Relaxed structures from a DFT study of S on W's site at the 1/2⟨111⟩ edge dislocation in W (Im-3m)

They can include metastable forms and reference structures, such as a clean host or a free molecule. Learned potentials proposed many of the starting structures, and made any amorphous part.

The defect in the dipole's cell (SW608), relaxed in PBEsol with the first 428 atoms held:
609
Lattice="39.8148 0 0 0.4843 31.2347 -2.5757 0 0 7.7272" pbc="T T T"
W 19.298 15.622 -1.289
W 0.711 15.689 -1.291
W 3.355 15.82 -1.294
W 16.659 15.759 -1.286
W 6.01 15.929 -1.294
W 14.012 15.882 -1.284
W 8.679 15.984 -1.291
W 11.351 15.967 -1.287
W 0.592 20.234 -1.29
W 19.429 20.182 -1.291
W 3.272 20.339 -1.292
W 16.762 20.297 -1.286
W 5.967 20.417 -1.292
W 11.377 20.444 -1.288
W 14.076 20.389 -1.286
W 8.672 20.455 -1.29
W 3.152 24.807 -1.289
W 16.925 24.777 -1.291
W 5.909 24.88 -1.291
W 8.663 24.918 -1.29
W 11.415 24.911 -1.289
W 14.168 24.861 -1.289
W 40.011 29.091 -1.287
W 3.028 29.21 -1.289
W 17.08 29.177 -1.29
W 5.849 29.31 -1.29
W 14.257 29.289 -1.29
W 8.653 29.368 -1.291
W 11.45 29.361 -1.29
W 5.374 9.097 -0.057
W 7.901 9.272 -0.063
W 0.574 0.068 -0.001
W 17.627 0.074 -0.002
W 3.426 0.197 -0.001
W 14.772 0.211 -0.003
W 6.273 0.311 -0.003
W 11.928 0.324 0
W 9.102 0.365 -0.002
W 26.237 4.12 -0.001
W 31.789 4.123 0.001
W 23.455 4.192 0
W 34.573 4.195 0
W 20.657 4.295 0.002
W 37.372 4.295 -0.003
W 0.37 4.408 -0.006
W 17.84 4.415 0.005
W 3.21 4.536 -0.01
W 14.991 4.553 0.006
W 6.105 4.687 -0.01
W 12.079 4.715 -0.001
W 9.093 4.819 0
W 23.569 8.638 -0.002
W 26.292 8.576 -0.002
W 29.019 8.553 -0.001
W 31.748 8.574 0.001
W 34.474 8.634 0.002
W 20.855 8.729 0.001
W 37.193 8.722 -0.002
W 18.154 8.838 0.008
W 39.901 8.827 -0.008
W 2.76 8.949 -0.023
W 15.489 8.968 0.026
W 10.375 9.293 0.041
W 29.024 13.022 -0.001
W 31.713 13.048 0.002
W 23.664 13.137 -0.005
W 26.338 13.055 -0.004
W 34.39 13.124 0.003
W 37.052 13.234 0.002
W 21.007 13.252 -0.003
W 18.364 13.384 -0.001
W 39.701 13.363 0
W 2.523 13.502 -0.004
W 15.731 13.528 0.002
W 5.157 13.643 -0.005
W 7.801 13.742 -0.004
W 13.098 13.666 0.002
W 10.452 13.753 0
W 21.111 17.813 -0.002
W 18.472 17.949 0.001
W 39.592 17.923 -0.003
W 2.43 18.047 -0.005
W 5.097 18.148 -0.005
W 15.82 18.071 0.002
W 7.779 18.21 -0.003
W 10.468 18.217 0
W 13.151 18.166 0.002
W 18.644 22.481 -0.005
W 2.308 22.552 -0.002
W 5.031 22.632 -0.004
W 15.933 22.578 -0.001
W 7.758 22.681 -0.003
W 10.486 22.687 -0.001
W 13.212 22.651 0
W 18.875 26.91 -0.005
W 2.158 26.983 0
W 16.072 27.02 -0.002
W 4.952 27.076 -0.002
W 7.733 27.134 -0.003
W 10.508 27.145 -0.002
W 13.285 27.104 -0.001
W 38.972 31.217 -0.001
W 12.895 9.13 0.063
W 7.845 6.914 1.249
W 22.458 2.027 1.288
W 36.509 2.071 1.286
W 19.623 2.152 1.289
W 39.346 2.193 1.285
W 2.385 2.325 1.284
W 16.77 2.29 1.288
W 13.895 2.44 1.286
W 5.261 2.468 1.286
W 8.141 2.579 1.282
W 11.014 2.568 1.288
W 28.098 6.325 1.287
W 30.85 6.332 1.288
W 22.591 6.436 1.289
W 25.346 6.362 1.287
W 33.605 6.383 1.288
W 19.829 6.534 1.292
W 36.365 6.465 1.286
W 17.058 6.646 1.3
W 39.13 6.564 1.281
W 2.091 6.674 1.271
W 4.908 6.789 1.259
W 14.248 6.765 1.31
W 11.331 6.902 1.325
W 25.418 10.831 1.284
W 28.12 10.79 1.286
W 30.826 10.796 1.288
W 33.528 10.847 1.29
W 22.728 10.913 1.284
W 36.219 10.936 1.29
W 20.054 11.022 1.287
W 38.894 11.047 1.287
W 17.401 11.149 1.293
W 1.731 11.175 1.279
W 4.355 11.326 1.27
W 14.775 11.3 1.302
W 6.958 11.479 1.267
W 9.565 11.543 1.288
W 12.173 11.461 1.306
W 22.818 15.442 1.283
W 36.124 15.464 1.291
W 20.178 15.576 1.285
W 38.766 15.598 1.287
W 1.592 15.734 1.284
W 17.539 15.714 1.289
W 14.896 15.844 1.292
W 4.239 15.86 1.281
W 12.24 15.945 1.29
W 6.899 15.955 1.283
W 9.57 15.986 1.287
W 1.483 20.271 1.284
W 17.653 20.261 1.288
W 4.169 20.369 1.283
W 6.868 20.435 1.285
W 12.278 20.431 1.289
W 14.973 20.361 1.29
W 9.574 20.457 1.287
W 1.309 24.746 1.289
W 17.845 24.745 1.283
W 4.072 24.835 1.286
W 15.086 24.836 1.286
W 6.828 24.898 1.285
W 9.58 24.921 1.286
W 12.332 24.899 1.287
W 1.141 29.131 1.288
W 18.025 29.135 1.285
W 3.97 29.246 1.286
W 6.786 29.336 1.285
W 12.383 29.343 1.285
W 15.196 29.255 1.286
W 9.586 29.374 1.285
W 3.644 8.994 2.544
W 6.228 9.16 2.504
W 8.746 9.3 2.54
W 18.579 0.028 2.575
W 1.525 0.112 2.575
W 4.377 0.238 2.574
W 15.724 0.166 2.573
W 7.218 0.338 2.571
W 12.874 0.291 2.574
W 10.042 0.362 2.574
W 27.163 4.106 2.575
W 32.716 4.143 2.576
W 24.384 4.164 2.575
W 35.505 4.226 2.575
W 21.591 4.258 2.577
W 38.308 4.331 2.572
W 1.313 4.449 2.568
W 18.781 4.373 2.579
W 15.946 4.505 2.583
W 4.167 4.583 2.566
W 7.089 4.737 2.574
W 13.058 4.661 2.581
W 10.076 4.81 2.566
W 24.476 8.614 2.573
W 27.2 8.563 2.574
W 29.928 8.555 2.576
W 32.656 8.59 2.577
W 21.758 8.696 2.575
W 35.381 8.661 2.577
W 19.052 8.8 2.581
W 38.098 8.755 2.572
W 0.982 8.865 2.564
W 16.375 8.921 2.593
W 13.754 9.07 2.625
W 11.222 9.255 2.642
W 27.232 13.038 2.573
W 29.921 13.024 2.576
W 24.554 13.105 2.571
W 32.607 13.068 2.578
W 21.891 13.211 2.572
W 35.28 13.158 2.579
W 19.244 13.339 2.574
W 37.936 13.276 2.577
W 0.766 13.408 2.574
W 16.608 13.479 2.577
W 3.401 13.55 2.571
W 13.976 13.623 2.578
W 6.037 13.683 2.571
W 11.336 13.732 2.577
W 8.685 13.758 2.573
W 19.353 17.905 2.576
W 0.66 17.966 2.572
W 16.705 18.033 2.577
W 3.317 18.084 2.57
W 14.043 18.138 2.578
W 5.99 18.174 2.571
W 8.675 18.219 2.573
W 11.364 18.205 2.576
W 16.838 22.548 2.574
W 3.215 22.581 2.572
W 14.12 22.63 2.576
W 5.939 22.653 2.572
W 8.667 22.688 2.573
W 11.395 22.68 2.575
W 3.09 27.016 2.574
W 17.005 26.986 2.572
W 5.88 27.1 2.573
W 8.658 27.144 2.573
W 11.433 27.137 2.574
W 14.212 27.08 2.574
W 20.015 31.216 2.575
W 3.022 6.712 3.841
W 5.87 6.835 3.829
W 5.223 11.382 3.842
W 7.826 11.514 3.846
W 20.57 2.109 3.864
W 37.454 2.111 3.861
W 0.48 2.236 3.86
W 17.724 2.243 3.864
W 3.342 2.372 3.86
W 14.856 2.39 3.862
W 6.223 2.512 3.862
W 11.973 2.532 3.86
W 9.099 2.584 3.859
W 26.263 6.345 3.862
W 29.015 6.322 3.863
W 31.768 6.345 3.864
W 23.51 6.408 3.863
W 34.524 6.407 3.863
W 20.75 6.499 3.866
W 37.286 6.497 3.86
W 0.238 6.599 3.854
W 17.984 6.607 3.872
W 15.193 6.724 3.884
W 8.96 6.919 3.85
W 12.319 6.864 3.899
W 26.318 10.813 3.861
W 29.022 10.786 3.862
W 31.728 10.808 3.864
W 23.624 10.882 3.859
W 34.427 10.874 3.866
W 20.943 10.983 3.861
W 37.113 10.971 3.865
W 18.283 11.105 3.866
W 39.78 11.088 3.86
W 2.609 11.222 3.852
W 15.648 11.246 3.874
W 13.041 11.413 3.883
W 10.437 11.53 3.874
W 23.701 15.4 3.858
W 21.058 15.53 3.86
W 37.005 15.508 3.865
W 39.646 15.643 3.862
W 18.419 15.668 3.863
W 2.473 15.778 3.858
W 15.778 15.802 3.867
W 5.124 15.897 3.857
W 13.127 15.916 3.867
W 7.788 15.974 3.86
W 10.46 15.981 3.864
W 18.542 20.222 3.863
W 2.377 20.306 3.859
W 15.868 20.331 3.865
W 5.068 20.395 3.859
W 7.77 20.447 3.861
W 13.178 20.412 3.865
W 10.476 20.453 3.863
W 18.767 24.71 3.857
W 2.231 24.778 3.863
W 16.005 24.808 3.861
W 4.99 24.859 3.861
W 7.746 24.911 3.861
W 10.498 24.919 3.862
W 13.25 24.882 3.862
W 18.971 29.092 3.86
W 2.086 29.171 3.863
W 16.137 29.217 3.861
W 4.91 29.28 3.861
W 13.319 29.319 3.861
W 7.72 29.356 3.861
W 10.518 29.371 3.861
W 16.676 0.12 5.149
W 5.325 0.277 5.149
W 13.822 0.253 5.149
W 8.161 0.356 5.148
W 36.438 4.259 5.149
W 39.246 4.369 5.146
W 2.259 4.491 5.142
W 5.133 4.634 5.141
W 11.078 4.768 5.137
W 25.384 8.593 5.149
W 39.001 8.79 5.146
W 1.873 8.905 5.135
W 4.513 9.043 5.108
W 7.064 9.223 5.073
W 28.128 13.027 5.149
W 25.445 13.078 5.147
W 22.777 13.173 5.147
W 20.125 13.295 5.148
W 1.645 13.455 5.149
W 4.278 13.598 5.146
W 6.918 13.717 5.147
W 38.711 17.879 5.149
W 1.544 18.008 5.147
W 4.206 18.118 5.146
W 6.884 18.195 5.147
W 17.742 22.515 5.148
W 4.122 22.608 5.147
W 6.848 22.669 5.148
W 17.939 26.949 5.147
W 6.806 27.119 5.148
W 9.583 27.148 5.149
W 15.141 27.052 5.149
W 39.438 0.025 5.15
W 2.475 0.155 5.151
W 10.984 0.347 5.151
W 25.311 4.14 5.151
W 22.524 4.224 5.152
W 33.644 4.167 5.151
W 19.72 4.334 5.154
W 16.896 4.459 5.158
W 14.028 4.606 5.156
W 8.095 4.783 5.159
W 28.11 8.556 5.15
W 30.838 8.562 5.152
W 33.565 8.611 5.153
W 22.663 8.666 5.15
W 36.287 8.69 5.151
W 19.952 8.763 5.154
W 17.263 8.878 5.163
W 14.616 9.017 5.187
W 12.057 9.2 5.225
W 9.556 9.3 5.156
W 30.817 13.033 5.152
W 33.499 13.094 5.154
W 36.167 13.195 5.154
W 38.819 13.319 5.152
W 17.486 13.431 5.151
W 14.854 13.577 5.154
W 12.218 13.703 5.154
W 9.568 13.762 5.15
W 20.233 17.86 5.15
W 17.589 17.992 5.153
W 14.932 18.106 5.154
W 9.572 18.221 5.15
W 12.259 18.189 5.153
W 1.403 22.52 5.151
W 15.027 22.606 5.151
W 9.577 22.69 5.15
W 12.304 22.668 5.151
W 1.223 26.947 5.152
W 4.022 27.047 5.15
W 12.358 27.123 5.15
W 20.968 31.17 5.151
W 21.515 2.067 6.44
W 18.675 2.197 6.44
W 38.399 2.151 6.436
W 1.431 2.28 6.436
W 15.814 2.339 6.439
W 4.301 2.42 6.437
W 12.933 2.49 6.436
W 7.182 2.55 6.436
W 10.057 2.582 6.439
W 27.181 6.332 6.438
W 29.933 6.325 6.439
W 24.428 6.383 6.439
W 32.686 6.362 6.44
W 35.444 6.435 6.438
W 21.671 6.467 6.441
W 38.208 6.53 6.435
W 1.163 6.636 6.426
W 18.907 6.569 6.446
W 3.961 6.749 6.413
W 6.849 6.882 6.393
W 27.219 10.799 6.437
W 29.924 10.788 6.439
W 32.629 10.825 6.441
W 21.835 10.947 6.436
W 24.52 10.855 6.435
W 35.324 10.903 6.442
W 38.005 11.008 6.439
W 0.849 11.131 6.433
W 19.167 11.063 6.44
W 16.523 11.196 6.447
W 3.483 11.273 6.424
W 6.089 11.435 6.417
W 8.694 11.537 6.429
W 21.938 15.485 6.435
W 37.886 15.553 6.44
W 16.128 6.685 6.456
W 13.293 6.811 6.466
W 10.273 6.922 6.451
W 13.906 11.357 6.457
W 11.304 11.501 6.455
W 28.115 24.296 -1.361
W 29.908 19.732 -1.282
W 27.309 19.776 -1.303
W 32.515 19.803 -1.277
W 24.696 19.894 -1.308
W 22.075 20.046 -1.297
W 35.125 19.96 -1.279
W 37.754 20.108 -1.286
W 31.827 24.305 -1.252
W 25.241 24.436 -1.316
W 34.658 24.485 -1.265
W 22.446 24.557 -1.306
W 37.442 24.605 -1.273
W 0.391 24.713 -1.285
W 19.683 24.673 -1.297
W 28.532 28.636 -1.287
W 31.397 28.657 -1.273
W 25.647 28.758 -1.289
W 34.291 28.814 -1.279
W 22.769 28.913 -1.292
W 19.916 29.05 -1.291
W 37.162 28.963 -1.284
W 26.549 22.068 -0.063
W 29.012 4.091 0
W 29.031 17.503 -0.004
W 31.678 17.531 -0.002
W 26.387 17.555 -0.007
W 34.319 17.639 -0.001
W 23.745 17.669 -0.006
W 36.955 17.781 0
W 31.574 21.976 0.033
W 29.056 22.078 -0.009
W 23.975 22.224 -0.031
W 34.113 22.182 0.032
W 36.739 22.332 0.013
W 21.33 22.364 -0.013
W 39.417 22.45 0.003
W 30.463 26.353 0.027
W 27.419 26.474 -0.022
W 33.469 26.595 0.02
W 24.531 26.651 -0.013
W 21.685 26.788 -0.009
W 36.342 26.75 0.012
W 39.167 26.875 0.004
W 27.611 30.886 0
W 30.427 30.863 0.008
W 24.773 30.992 0
W 33.26 30.954 0.005
W 21.917 31.128 0
W 36.115 31.085 0.001
W 26.201 24.377 1.245
W 25.279 1.924 1.288
W 28.078 1.863 1.289
W 30.872 1.878 1.291
W 33.68 1.957 1.29
W 25.472 15.333 1.282
W 28.137 15.27 1.282
W 30.805 15.275 1.288
W 33.47 15.346 1.29
W 25.562 19.837 1.264
W 28.177 19.76 1.263
W 30.774 19.758 1.302
W 33.39 19.841 1.3
W 22.951 19.996 1.275
W 36 20.01 1.295
W 20.313 20.137 1.283
W 38.637 20.151 1.289
W 32.789 24.366 1.323
W 23.381 24.518 1.265
W 35.58 24.526 1.311
W 20.602 24.636 1.277
W 38.367 24.643 1.296
W 29.482 28.61 1.294
W 26.615 28.707 1.292
W 32.363 28.711 1.292
W 23.724 28.864 1.286
W 35.252 28.867 1.293
W 20.864 29.005 1.284
W 38.114 29.007 1.291
S 29.872 24.578 1.68
W 27.381 21.987 2.52
W 29.896 22.096 2.528
W 24.84 22.174 2.537
W 29.937 4.095 2.576
W 27.267 17.527 2.568
W 29.913 17.502 2.571
W 24.626 17.627 2.569
W 32.559 17.561 2.575
W 35.199 17.684 2.576
W 21.991 17.765 2.572
W 37.833 17.83 2.574
W 32.416 22.053 2.625
W 34.983 22.233 2.602
W 22.216 22.32 2.559
W 19.542 22.441 2.569
W 37.629 22.375 2.585
W 0.503 22.486 2.577
W 28.477 26.354 2.565
W 31.545 26.502 2.601
W 25.497 26.596 2.557
W 22.63 26.745 2.564
W 34.44 26.658 2.596
W 37.286 26.793 2.583
W 19.808 26.872 2.569
W 40.104 26.913 2.578
W 28.554 30.863 2.576
W 31.369 30.886 2.583
W 25.721 30.952 2.576
W 34.209 30.994 2.579
W 22.869 31.083 2.576
W 37.067 31.13 2.576
W 29.045 19.736 3.841
W 26.434 19.795 3.841
W 23.824 19.948 3.848
W 27.11 24.311 3.835
W 24.306 24.479 3.84
W 21.522 24.597 3.848
W 26.214 1.898 3.865
W 29.009 1.859 3.866
W 31.806 1.899 3.866
W 23.4 1.991 3.864
W 34.62 1.993 3.865
W 26.359 15.306 3.857
W 29.026 15.266 3.86
W 31.695 15.291 3.864
W 34.356 15.381 3.867
W 31.639 19.777 3.867
W 34.254 19.904 3.877
W 21.195 20.093 3.857
W 36.875 20.06 3.868
W 39.522 20.192 3.863
W 30.818 24.322 3.939
W 33.718 24.438 3.892
W 36.521 24.566 3.88
W 39.285 24.679 3.87
W 30.439 28.629 3.879
W 27.571 28.664 3.865
W 24.683 28.812 3.859
W 33.327 28.761 3.872
W 36.208 28.917 3.868
W 21.816 28.96 3.86
W 39.063 29.05 3.866
W 28.148 17.51 5.144
W 30.795 17.513 5.149
W 25.506 17.589 5.146
W 33.439 17.599 5.148
W 22.869 17.717 5.146
W 28.233 21.958 5.09
W 25.702 22.118 5.105
W 23.101 22.274 5.129
W 20.438 22.402 5.142
W 26.467 26.545 5.125
W 23.577 26.7 5.139
W 20.745 26.832 5.144
W 28.088 4.094 5.152
W 30.861 4.104 5.152
W 36.076 17.734 5.152
W 30.717 21.97 5.178
W 33.252 22.125 5.19
W 35.854 22.287 5.17
W 38.52 22.413 5.158
W 29.477 26.383 5.186
W 32.499 26.541 5.185
W 35.391 26.705 5.164
W 38.228 26.835 5.158
W 26.669 30.911 5.15
W 29.492 30.861 5.157
W 32.313 30.912 5.16
W 23.821 31.037 5.152
W 35.163 31.04 5.154
W 38.02 31.174 5.151
W 27.148 1.876 6.44
W 29.941 1.864 6.443
W 32.741 1.925 6.442
W 24.341 1.954 6.44
W 35.563 2.03 6.439
W 27.248 15.283 6.434
W 29.916 15.267 6.437
W 32.582 15.317 6.441
W 24.587 15.366 6.433
W 35.24 15.419 6.442
